Relaxed surfaces of ZrHf3N4 (R-3m)

Miller indices refer to the conventional cell with roughly a = 3.2 Å, c = 31.4 Å. A slab's termination, or an adsorbate's site, needn't be the most stable one. Unless it was free, the lattice is the bulk crystal's, which may come from another functional.

A (01-18) slab (12 Hf, 16 N and 4 Zr atoms), relaxed in r2SCAN:
32
Lattice="3.209 0 0 0 12.8521 0 0 0 21.8846" pbc="T T F"
N 0 3.144 7.389
N 0 6.505 7.536
N 0 9.656 7.514
N 0 12.84 7.518
Hf 1.604 1.637 7.618
Zr 1.604 4.784 7.634
Hf 1.604 8.052 7.652
Hf 1.604 11.246 7.664
N 1.604 1.564 9.747
N 1.604 8.048 9.732
Hf 0 0.023 9.847
Zr 0 3.24 9.776
N 1.604 4.9 9.82
N 1.604 11.272 9.773
Hf 0 6.43 9.855
Hf 0 9.665 9.86
Hf 1.604 4.849 12.037
Hf 1.604 8.059 12.024
Hf 1.604 11.294 12.03
Zr 1.604 1.632 12.109
N 0 3.308 12.138
N 0 6.452 12.112
N 0 12.824 12.064
N 0 9.676 12.153
Hf 0 6.478 14.22
Hf 0 9.672 14.233
Zr 0 0.088 14.25
Hf 0 3.235 14.267
N 1.604 11.219 14.349
N 1.604 4.885 14.367
N 1.604 8.068 14.371
N 1.604 1.728 14.495

A (01-18) slab with O added as an adsorbate (24 Hf, 32 N, 1 O and 8 Zr atoms), relaxed in r2SCAN with the first 32 atoms held:
65
Lattice="6.418 0 0 0 12.8521 0 0 0 21.8846" pbc="T T F"
N 0 3.144 6.139
N 3.209 3.144 6.139
N 0 6.505 6.286
N 3.209 6.505 6.286
N 0 9.656 6.264
N 3.209 9.656 6.264
N 0 12.84 6.268
N 3.209 12.84 6.268
Hf 1.604 1.637 6.368
Hf 4.813 1.637 6.368
Zr 1.604 4.784 6.384
Zr 4.813 4.784 6.384
Hf 1.604 8.052 6.402
Hf 4.813 8.052 6.402
Hf 1.604 11.246 6.414
Hf 4.813 11.246 6.414
N 1.604 1.564 8.497
N 4.813 1.564 8.497
Zr 0 3.24 8.526
Zr 3.209 3.24 8.526
N 1.604 8.048 8.482
N 4.813 8.048 8.482
N 1.604 11.272 8.523
N 4.813 11.272 8.523
Hf 0 0.023 8.597
Hf 3.209 0.023 8.597
N 1.604 4.9 8.57
N 4.813 4.9 8.57
Hf 0 6.43 8.605
Hf 3.209 6.43 8.605
Hf 0 9.665 8.61
Hf 3.209 9.665 8.61
Hf 1.556 8.071 10.74
Hf 4.863 8.072 10.74
N 0 0.002 10.833
Zr 1.638 1.628 10.843
Zr 4.78 1.628 10.843
Hf 1.577 4.881 10.775
Hf 4.841 4.881 10.775
Hf 1.57 11.267 10.793
Hf 4.848 11.267 10.793
N 3.209 12.775 10.804
N 0 3.302 10.926
N 3.209 3.356 10.898
N 3.209 6.464 10.862
N 3.209 9.674 10.88
N 0 6.454 10.951
N 0 9.674 10.972
Hf 3.209 6.475 12.933
N 1.747 8.066 12.89
N 4.671 8.066 12.891
Hf 3.209 9.683 12.942
Zr 0 0.066 13.007
Zr 3.209 0.108 12.984
Hf 3.209 3.231 13.005
Hf 0 3.266 13.033
N 1.597 4.915 13.125
N 4.821 4.915 13.125
N 1.59 11.191 13.116
N 4.828 11.191 13.116
N 1.592 1.742 13.228
N 4.827 1.742 13.228
Hf 0 9.553 13.25
Hf 0 6.612 13.275
O 0 8.069 14.667

A (01-18) slab with O added as an adsorbate (24 Hf, 32 N, 1 O and 8 Zr atoms), relaxed in r2SCAN with the first 32 atoms held:
65
Lattice="6.418 0 0 0 12.8521 0 0 0 21.8846" pbc="T T F"
N 0 3.144 6.139
N 3.209 3.144 6.139
N 0 6.505 6.286
N 3.209 6.505 6.286
N 0 9.656 6.264
N 3.209 9.656 6.264
N 0 12.84 6.268
N 3.209 12.84 6.268
Hf 1.604 1.637 6.368
Hf 4.813 1.637 6.368
Zr 1.604 4.784 6.384
Zr 4.813 4.784 6.384
Hf 1.604 8.052 6.402
Hf 4.813 8.052 6.402
Hf 1.604 11.246 6.414
Hf 4.813 11.246 6.414
N 1.604 1.564 8.497
N 4.813 1.564 8.497
Zr 0 3.24 8.526
Zr 3.209 3.24 8.526
N 1.604 8.048 8.482
N 4.813 8.048 8.482
N 1.604 11.272 8.523
N 4.813 11.272 8.523
Hf 0 0.023 8.597
Hf 3.209 0.023 8.597
N 1.604 4.9 8.57
N 4.813 4.9 8.57
Hf 0 6.43 8.605
Hf 3.209 6.43 8.605
Hf 0 9.665 8.61
Hf 3.209 9.665 8.61
Zr 1.607 1.632 10.83
Zr 4.812 1.632 10.83
Hf 1.576 4.893 10.782
Hf 4.843 4.893 10.782
Hf 1.58 8.04 10.766
Hf 4.838 8.04 10.766
Hf 1.607 11.286 10.776
Hf 4.811 11.285 10.776
N 0 12.824 10.807
N 3.209 12.823 10.797
N 0 3.325 10.905
N 3.209 3.339 10.912
N 0 6.468 10.855
N 3.209 6.456 10.909
N 0 9.664 10.912
N 3.209 9.658 10.923
Zr 0 0.093 12.979
Zr 3.209 0.099 12.978
Hf 0 3.24 13.017
Hf 3.209 3.243 13.005
Hf 3.21 6.474 12.998
Hf 0 9.671 12.985
Hf 3.209 9.687 12.982
N 1.634 4.873 13.065
N 4.785 4.874 13.065
N 1.625 8.086 13.059
N 4.794 8.086 13.059
N 1.601 11.219 13.09
N 4.818 11.219 13.09
N 1.602 1.736 13.216
N 4.817 1.736 13.215
Hf 0 6.466 13.545
O 0 6.489 15.331

A (01-18) slab (24 Hf, 32 N and 8 Zr atoms), relaxed in r2SCAN with the first 32 atoms held:
64
Lattice="6.418 0 0 0 12.8521 0 0 0 21.8846" pbc="T T F"
N 0 3.144 6.139
N 3.209 3.144 6.139
N 0 6.505 6.286
N 3.209 6.505 6.286
N 0 9.656 6.264
N 3.209 9.656 6.264
N 0 12.84 6.268
N 3.209 12.84 6.268
Hf 1.604 1.637 6.368
Hf 4.813 1.637 6.368
Zr 1.604 4.784 6.384
Zr 4.813 4.784 6.384
Hf 1.604 8.052 6.402
Hf 4.813 8.052 6.402
Hf 1.604 11.246 6.414
Hf 4.813 11.246 6.414
N 1.604 1.564 8.497
N 4.813 1.564 8.497
Zr 0 3.24 8.526
Zr 3.209 3.24 8.526
N 1.604 8.048 8.482
N 4.813 8.048 8.482
N 1.604 11.272 8.523
N 4.813 11.272 8.523
Hf 0 0.023 8.597
Hf 3.209 0.023 8.597
N 1.604 4.9 8.57
N 4.813 4.9 8.57
Hf 0 6.43 8.605
Hf 3.209 6.43 8.605
Hf 0 9.665 8.61
Hf 3.209 9.665 8.61
Zr 1.606 1.631 10.84
Zr 4.813 1.631 10.84
Hf 1.605 4.864 10.774
Hf 4.813 4.864 10.774
Hf 1.605 8.058 10.774
Hf 4.814 8.058 10.774
Hf 1.604 11.301 10.77
Hf 4.814 11.301 10.77
N 0 12.83 10.811
N 3.209 12.828 10.81
N 0 3.317 10.89
N 3.209 3.318 10.89
N 0 6.453 10.861
N 3.209 6.453 10.86
N 0 9.682 10.901
N 3.209 9.683 10.901
Zr 0 0.1 12.986
Zr 3.209 0.101 12.985
Hf 0 3.248 13.007
Hf 3.209 3.247 13.007
Hf 0 6.486 12.964
Hf 3.21 6.486 12.964
Hf 0 9.674 12.975
Hf 3.209 9.673 12.975
N 1.605 4.888 13.106
N 4.814 4.889 13.106
N 1.605 8.081 13.119
N 4.814 8.081 13.119
N 1.605 11.225 13.087
N 4.814 11.225 13.087
N 1.604 1.736 13.228
N 4.815 1.736 13.228
